Relaxed structures: Pm-3n V3Sn(110) on Fm-3m Al(110)

1 cell of V3Sn(110) on 3 of Al(110), with [001] along [1-1-2]; the film is strained by −1.1% and −1.1% in the plane and +1.5% along its normal. The learned potential PET-MAD placed the film on the substrate, for up to three pairs of terminations. DFT then relaxed up to 6 Å on each side of the interface, with the rest of the substrate held and the rest of the film rigid, and the same atoms of each slab alone.

The interface (27 Al, 8 Sn and 24 V atoms), relaxed in r2SCAN+rVV10:
59
Lattice="2.8127 3.9777 0 -5.6254 3.9777 0 0 0 40.32" pbc="T T F"
Al 0 0.001 7.408
Al -2.813 3.978 7.408
Al 0 3.978 7.408
Al -1.407 1.988 8.727
Al 1.405 1.988 8.727
Al -1.407 5.965 8.727
Al -5.624 3.976 10.2
Al -2.812 3.976 10.2
Al 0.001 3.976 10.2
Al -1.405 1.987 11.57
Al -4.218 5.965 11.57
Al -1.405 5.965 11.57
Al 0 0 13.01
Al -2.813 3.978 13.01
Al 0 3.978 13.01
Al -1.423 1.993 14.416
Al 1.386 1.992 14.429
Al -1.423 5.965 14.405
Al -2.867 3.997 15.832
Al -0.006 3.973 15.813
Al 2.785 3.972 15.781
Al -1.499 2.05 17.195
Al -1.452 5.913 17.157
Al 1.313 1.995 17.322
Al -2.808 7.876 18.449
Al 0.091 4.002 18.691
Al -2.855 4.108 18.81
V -1.22 2.041 19.794
V -1.219 5.964 19.772
V -3.94 6.297 20.463
V -5.129 4.162 20.87
V -2.523 3.573 21.389
V 0.314 4.639 21.375
Sn -0.382 2.185 22.399
Sn -1.822 6.026 22.41
V -3.921 4.561 23.243
V 1.736 3.667 23.256
V -2.496 2.125 24.12
V -1.084 4.116 24.158
V 0.302 1.635 24.999
V -2.494 6.618 24.996
Sn -3.199 4.121 25.871
Sn 1.018 4.121 25.866
V -1.08 2.62 26.778
V -1.096 5.618 26.78
V -5.312 4.123 27.635
V -3.909 6.113 27.635
V -2.506 3.627 28.497
V 0.32 4.612 28.495
Sn -0.39 2.131 29.365
Sn -1.798 6.11 29.363
V 1.76 3.595 30.339
V -3.947 4.645 30.337
V -2.5 2.134 31.089
V -1.095 4.124 31.086
V 0.266 1.67 31.972
V -2.445 6.576 31.975
Sn 1.004 4.132 32.948
Sn -3.185 4.116 32.95

The strained slab of Pm-3n V3Sn(110) alone (8 Sn and 24 V atoms), relaxed in r2SCAN+rVV10:
32
Lattice="2.8127 3.9777 0 -5.6254 3.9777 0 0 0 26.88" pbc="T T F"
V -1.207 5.703 6.849
V -1.003 2.579 6.853
V -5.329 4.15 7.749
V -3.922 6.139 7.748
V -2.501 3.643 8.125
V 0.29 4.65 8.14
Sn -0.471 2.204 9.417
Sn -1.744 6.091 9.409
V 1.75 3.617 10.262
V -3.962 4.677 10.265
V -2.515 2.156 11.192
V -1.107 4.15 11.191
V 0.295 1.663 11.978
V -2.503 6.626 11.977
Sn -3.214 4.146 12.892
Sn 1.003 4.146 12.886
V -1.095 2.646 13.799
V -1.11 5.643 13.801
V -5.327 4.148 14.655
V -3.924 6.138 14.656
V -2.521 3.652 15.518
V 0.305 4.637 15.516
Sn -0.405 2.156 16.386
Sn -1.813 6.135 16.384
V 1.745 3.62 17.36
V -3.962 4.671 17.357
V -2.515 2.159 18.11
V -1.11 4.149 18.106
V 0.251 1.695 18.992
V -2.46 6.601 18.996
Sn -3.2 4.141 19.971
Sn 0.989 4.157 19.969

The interface (27 Al, 8 Sn and 24 V atoms), relaxed in r2SCAN+rVV10:
59
Lattice="2.8127 3.9777 0 -5.6254 3.9777 0 0 0 40.32" pbc="T T F"
Al 0 0.001 7.022
Al -2.813 3.978 7.022
Al 0 3.978 7.022
Al -1.407 1.988 8.341
Al 1.405 1.988 8.341
Al -1.407 5.965 8.341
Al -5.624 3.976 9.814
Al -2.812 3.976 9.814
Al 0.001 3.976 9.814
Al -1.405 1.987 11.184
Al -4.218 5.965 11.184
Al -1.405 5.965 11.184
Al 0 0 12.624
Al -2.813 3.978 12.624
Al 0 3.978 12.624
Al -1.407 2.006 14
Al -1.405 5.951 13.98
Al 1.402 1.987 14.079
Al -2.86 4.001 15.468
Al 0.053 3.969 15.451
Al 2.799 3.963 15.492
Al -1.447 5.954 16.637
Al -1.331 2.005 16.675
Al 1.361 1.947 17.373
Al -0.018 4.421 18.329
Al -2.638 3.634 18.358
Al -0.694 1.885 19.326
Sn -2.088 6.318 19.299
V 1.285 3.46 20.235
V -4.119 4.745 20.189
V -1.346 4.063 20.858
V -2.743 2.085 21.004
V 0.021 1.586 21.818
V -2.775 6.63 21.898
Sn -3.435 4.11 22.746
Sn 0.704 4.09 22.786
V -1.373 2.583 23.661
V -1.368 5.624 23.654
V 0.044 0.105 24.519
V 1.448 2.104 24.508
V -2.783 3.59 25.369
V 0.045 4.577 25.369
Sn -0.666 2.097 26.282
Sn -2.075 6.075 26.277
V 1.437 3.594 27.191
V -4.173 4.574 27.189
V -2.778 2.114 27.988
V -1.388 4.084 27.99
V 0.04 1.595 28.902
V -2.776 6.568 28.932
Sn 0.697 4.115 29.735
Sn -3.461 4.067 29.759
V -1.407 2.619 30.791
V -1.357 5.566 30.894
V 1.442 2.123 31.444
V 0.012 0.103 31.451
V -2.74 3.563 32.315
V 0.186 4.494 32.347
Sn -0.592 2.062 33.409

The strained slab of Pm-3n V3Sn(110) alone (8 Sn and 24 V atoms), relaxed in r2SCAN+rVV10:
32
Lattice="2.8127 3.9777 0 -5.6254 3.9777 0 0 0 28" pbc="T T F"
Sn -1.867 5.867 6.849
V 1.563 3.439 7.941
V -3.884 4.311 7.895
V -2.662 2.027 8.805
V -1.327 3.917 8.804
V 0.124 1.473 9.282
V -2.73 6.475 9.425
Sn -3.468 4.013 10.526
Sn 0.839 3.951 10.503
V -1.326 2.499 11.371
V -1.281 5.451 11.38
V -5.538 3.99 12.282
V -4.138 5.972 12.282
V -2.733 3.491 13.091
V 0.095 4.477 13.091
Sn -0.617 1.997 14.004
Sn -2.026 5.975 13.998
V 1.487 3.494 14.913
V -4.123 4.474 14.911
V -2.729 2.014 15.71
V -1.339 3.984 15.712
V 0.09 1.495 16.624
V -2.726 6.468 16.654
Sn -3.411 3.967 17.481
Sn 0.746 4.016 17.456
V -1.357 2.519 18.513
V -1.307 5.466 18.616
V -5.564 3.981 19.173
V -4.134 6.001 19.165
V -2.691 3.463 20.037
V 0.235 4.394 20.069
Sn -0.543 1.962 21.13
